Relaxed surfaces of Ta12Al (R-3m)

Miller indices refer to the conventional cell with roughly a = 5.4 Å, c = 28.4 Å. A slab's termination, or an adsorbate's site, needn't be the most stable one. Unless it was free, the lattice is the bulk crystal's, which may come from another functional.

A (11-23) slab with H added as an adsorbate (8 Al, 1 H and 96 Ta atoms), relaxed in r2SCAN with the first 54 atoms held:
105
Lattice="10.1871 0 0 2.7614 18.1644 0 0 0 25.145" pbc="T T F"
Ta 6.902 14.801 6.656
Ta 1.652 0.069 6.79
Ta 6.244 11.908 6.845
Ta 4.259 14.226 6.784
Ta 9.616 15.678 6.845
Ta 7.236 17.525 6.774
Ta 3.112 5.137 6.941
Ta 3.153 9.331 6.875
Ta 5.131 2.236 7.027
Ta 8.59 6.546 7.041
Al 10.232 4.417 7.427
Al 11.56 13.73 7.447
Ta 9.423 1.593 7.637
Ta 10.828 10.759 7.628
Ta 2.17 2.664 7.822
Ta 7.53 4.32 7.899
Ta 11.132 7.687 7.931
Ta 3.489 11.858 7.883
Ta 12.467 16.678 7.94
Ta 8.279 8.881 7.959
Ta 8.912 13.371 7.959
Ta 9.727 17.953 8.01
Ta 5.152 16.211 8.593
Ta 3.709 7.212 8.689
Ta 5.477 9.942 8.826
Ta 4.62 3.996 8.939
Ta 6.415 6.823 9.018
Ta 5.973 13.223 9.03
Ta 4.118 0.826 9.063
Ta 8.206 11.18 9.221
Ta 7.787 15.898 9.187
Ta 6.942 2.081 9.276
Ta 1.887 5.064 9.275
Ta 3.252 14.184 9.34
Ta 1.193 0.623 9.364
Ta 2.562 9.771 9.39
Ta 9.205 6.335 9.837
Ta 10.619 15.416 9.852
Al 10.133 9.408 10.035
Al 8.801 0.241 10.089
Ta 9.777 3.106 10.146
Ta 11.148 12.242 10.133
Ta 7.002 4.351 10.584
Ta 8.392 13.384 10.649
Ta 1.748 7.465 10.687
Ta 7.595 8.935 10.663
Ta 3.208 16.527 10.759
Ta 9.02 18.049 10.784
Ta 2.461 2.73 10.954
Ta 3.869 11.866 10.996
Ta 4.191 5.593 11.264
Ta 4.624 8.569 11.254
Ta 5.564 14.661 11.391
Ta 5.996 17.637 11.381
Ta 6.315 11.363 11.648
Ta 4.969 2.375 11.675
Ta 1.158 5.19 11.864
Ta 6.961 6.69 11.922
Ta 8.442 15.767 11.949
Ta 1.791 9.85 11.982
Ta 2.589 14.311 11.978
Ta 0.425 0.715 12.061
Ta 7.873 1.936 12.491
Ta 9.206 10.989 12.526
Al 8.81 4.793 12.561
Al 10.238 13.832 12.603
Ta 9.717 7.788 12.804
Ta 11.174 16.886 12.803
Ta 5.495 0.003 13.34
Ta 6.238 4.422 13.335
Ta 6.897 9.035 13.316
Ta 7.628 13.468 13.252
Ta 0.516 2.991 13.385
Ta 2.378 7.356 13.449
Ta 1.977 12.069 13.414
Ta 3.311 4.305 13.602
Ta 4.195 10.037 13.6
Ta 3.793 16.426 13.637
Ta 2.809 1.143 13.692
Ta 4.706 13.316 13.811
Ta 6.498 16.03 13.945
Ta 4.991 7.004 14.12
Ta 10.622 5.296 14.641
Ta 11.408 9.896 14.642
Ta 10.068 0.753 14.733
Ta 7.823 6.499 14.707
Ta 6.69 11.394 14.738
Ta 12.061 14.388 14.663
Ta 9.275 15.548 14.724
Ta 5.336 2.276 14.767
Ta 8.227 3.324 14.972
Ta 9.542 12.525 15.025
Al 7.407 0.465 15.166
Al 8.767 9.517 15.2
Ta 2.671 2.953 15.747
H 8.887 5.073 15.697
Ta 11.934 16.667 15.683
Ta 6.937 18.107 15.69
Ta 10.735 7.637 15.789
Ta 3.888 11.404 15.767
Ta 7.001 13.932 15.758
Ta 5.192 4.709 15.86
Ta 5.852 9.084 15.877
Ta 2.836 5.878 15.974
Ta 3.25 8.553 16.003

A (11-23) slab with H added as an adsorbate (8 Al, 1 H and 96 Ta atoms), relaxed in r2SCAN with the first 54 atoms held:
105
Lattice="10.1871 0 0 2.7614 18.1644 0 0 0 25.145" pbc="T T F"
Ta 6.902 14.801 6.656
Ta 1.652 0.069 6.79
Ta 6.244 11.908 6.845
Ta 4.259 14.226 6.784
Ta 9.616 15.678 6.845
Ta 7.236 17.525 6.774
Ta 3.112 5.137 6.941
Ta 3.153 9.331 6.875
Ta 5.131 2.236 7.027
Ta 8.59 6.546 7.041
Al 10.232 4.417 7.427
Al 11.56 13.73 7.447
Ta 9.423 1.593 7.637
Ta 10.828 10.759 7.628
Ta 2.17 2.664 7.822
Ta 7.53 4.32 7.899
Ta 11.132 7.687 7.931
Ta 3.489 11.858 7.883
Ta 12.467 16.678 7.94
Ta 8.279 8.881 7.959
Ta 8.912 13.371 7.959
Ta 9.727 17.953 8.01
Ta 5.152 16.211 8.593
Ta 3.709 7.212 8.689
Ta 5.477 9.942 8.826
Ta 4.62 3.996 8.939
Ta 6.415 6.823 9.018
Ta 5.973 13.223 9.03
Ta 4.118 0.826 9.063
Ta 8.206 11.18 9.221
Ta 7.787 15.898 9.187
Ta 6.942 2.081 9.276
Ta 1.887 5.064 9.275
Ta 3.252 14.184 9.34
Ta 1.193 0.623 9.364
Ta 2.562 9.771 9.39
Ta 9.205 6.335 9.837
Ta 10.619 15.416 9.852
Al 10.133 9.408 10.035
Al 8.801 0.241 10.089
Ta 9.777 3.106 10.146
Ta 11.148 12.242 10.133
Ta 7.002 4.351 10.584
Ta 8.392 13.384 10.649
Ta 1.748 7.465 10.687
Ta 7.595 8.935 10.663
Ta 3.208 16.527 10.759
Ta 9.02 18.049 10.784
Ta 2.461 2.73 10.954
Ta 3.869 11.866 10.996
Ta 4.191 5.593 11.264
Ta 4.624 8.569 11.254
Ta 5.564 14.661 11.391
Ta 5.996 17.637 11.381
Ta 4.97 2.324 11.714
Ta 6.331 11.385 11.667
Ta 1.18 5.189 11.85
Ta 6.976 6.707 11.891
Ta 0.428 0.736 12.015
Ta 1.794 9.844 11.996
Ta 2.616 14.304 11.987
Ta 8.426 15.789 11.985
Ta 7.781 1.928 12.513
Al 8.81 4.84 12.541
Ta 9.238 10.992 12.512
Al 10.262 13.839 12.58
Ta 9.756 7.797 12.797
Ta 11.155 16.901 12.835
Ta 0.487 2.995 13.277
Ta 6.226 4.433 13.261
Ta 6.937 9.037 13.31
Ta 7.65 13.486 13.281
Ta 2.005 12.068 13.426
Ta 2.41 7.314 13.461
Ta 8.265 18.147 13.456
Ta 3.316 4.245 13.636
Ta 4.223 10.011 13.61
Ta 3.842 16.435 13.565
Ta 2.799 1.116 13.652
Ta 4.738 13.265 13.794
Ta 5.042 6.996 14.084
Ta 6.485 16.041 14.085
Ta 10.641 5.27 14.62
Ta 7.893 6.512 14.709
Ta 11.472 9.859 14.667
Ta 6.728 11.376 14.748
Ta 12.11 14.409 14.681
Ta 9.373 15.526 14.706
Ta 10.103 0.82 14.767
Ta 5.227 2.324 14.814
Ta 8.174 3.448 14.981
Ta 9.601 12.506 15.008
Al 7.449 0.569 15.171
Al 8.826 9.496 15.186
Ta 2.04 2.81 15.603
Ta 12.03 16.737 15.691
Ta 5.027 17.722 15.731
Ta 5.707 4.839 15.816
Ta 10.772 7.561 15.796
Ta 3.984 11.33 15.796
Ta 7.063 13.922 15.784
Ta 2.916 5.745 15.911
Ta 5.924 9.033 15.867
Ta 3.287 8.444 15.998
H 6.238 15.997 16.017

A (11-23) slab (8 Al and 96 Ta atoms), relaxed in r2SCAN with the first 54 atoms held:
104
Lattice="10.1871 0 0 2.7614 18.1644 0 0 0 25.145" pbc="T T F"
Ta 6.902 14.801 6.656
Ta 1.652 0.069 6.79
Ta 6.244 11.908 6.845
Ta 4.259 14.226 6.784
Ta 9.616 15.678 6.845
Ta 7.236 17.525 6.774
Ta 3.112 5.137 6.941
Ta 3.153 9.331 6.875
Ta 5.131 2.236 7.027
Ta 8.59 6.546 7.041
Al 10.232 4.417 7.427
Al 11.56 13.73 7.447
Ta 9.423 1.593 7.637
Ta 10.828 10.759 7.628
Ta 2.17 2.664 7.822
Ta 7.53 4.32 7.899
Ta 11.132 7.687 7.931
Ta 3.489 11.858 7.883
Ta 12.467 16.678 7.94
Ta 8.279 8.881 7.959
Ta 8.912 13.371 7.959
Ta 9.727 17.953 8.01
Ta 5.152 16.211 8.593
Ta 3.709 7.212 8.689
Ta 5.477 9.942 8.826
Ta 4.62 3.996 8.939
Ta 6.415 6.823 9.018
Ta 5.973 13.223 9.03
Ta 4.118 0.826 9.063
Ta 8.206 11.18 9.221
Ta 7.787 15.898 9.187
Ta 6.942 2.081 9.276
Ta 1.887 5.064 9.275
Ta 3.252 14.184 9.34
Ta 1.193 0.623 9.364
Ta 2.562 9.771 9.39
Ta 9.205 6.335 9.837
Ta 10.619 15.416 9.852
Al 10.133 9.408 10.035
Al 8.801 0.241 10.089
Ta 9.777 3.106 10.146
Ta 11.148 12.242 10.133
Ta 7.002 4.351 10.584
Ta 8.392 13.384 10.649
Ta 1.748 7.465 10.687
Ta 7.595 8.935 10.663
Ta 3.208 16.527 10.759
Ta 9.02 18.049 10.784
Ta 2.461 2.73 10.954
Ta 3.869 11.866 10.996
Ta 4.191 5.593 11.264
Ta 4.624 8.569 11.254
Ta 5.564 14.661 11.391
Ta 5.996 17.637 11.381
Ta 6.313 11.359 11.649
Ta 4.969 2.361 11.674
Ta 1.161 5.186 11.858
Ta 6.963 6.696 11.907
Ta 1.788 9.846 11.986
Ta 2.589 14.303 11.978
Ta 8.444 15.768 11.954
Ta 0.421 0.711 12.069
Ta 7.872 1.95 12.494
Ta 9.205 10.985 12.523
Al 8.813 4.811 12.559
Al 10.238 13.826 12.604
Ta 9.72 7.794 12.798
Ta 11.178 16.885 12.807
Ta 6.241 4.427 13.308
Ta 6.902 9.025 13.322
Ta 7.627 13.461 13.252
Ta 5.505 -0.002 13.362
Ta 0.506 2.99 13.384
Ta 1.971 12.059 13.411
Ta 2.373 7.348 13.453
Ta 3.325 4.302 13.598
Ta 4.192 10.026 13.602
Ta 3.795 16.41 13.636
Ta 2.813 1.148 13.673
Ta 4.704 13.303 13.811
Ta 6.501 16.023 13.951
Ta 4.99 7.005 14.097
Ta 10.633 5.279 14.626
Ta 7.845 6.502 14.707
Ta 11.408 9.879 14.658
Ta 6.678 11.38 14.741
Ta 12.073 14.372 14.671
Ta 9.276 15.531 14.72
Ta 10.133 0.73 14.751
Ta 5.327 2.282 14.757
Ta 8.204 3.399 14.976
Ta 9.543 12.507 15.022
Al 7.448 0.523 15.15
Al 8.768 9.524 15.205
Ta 2.629 2.943 15.72
Ta 11.908 16.667 15.669
Ta 6.884 18.116 15.686
Ta 5.331 4.764 15.826
Ta 10.671 7.57 15.769
Ta 3.871 11.378 15.77
Ta 7 13.912 15.758
Ta 5.832 9.064 15.875
Ta 2.863 5.839 15.966
Ta 3.215 8.527 15.999
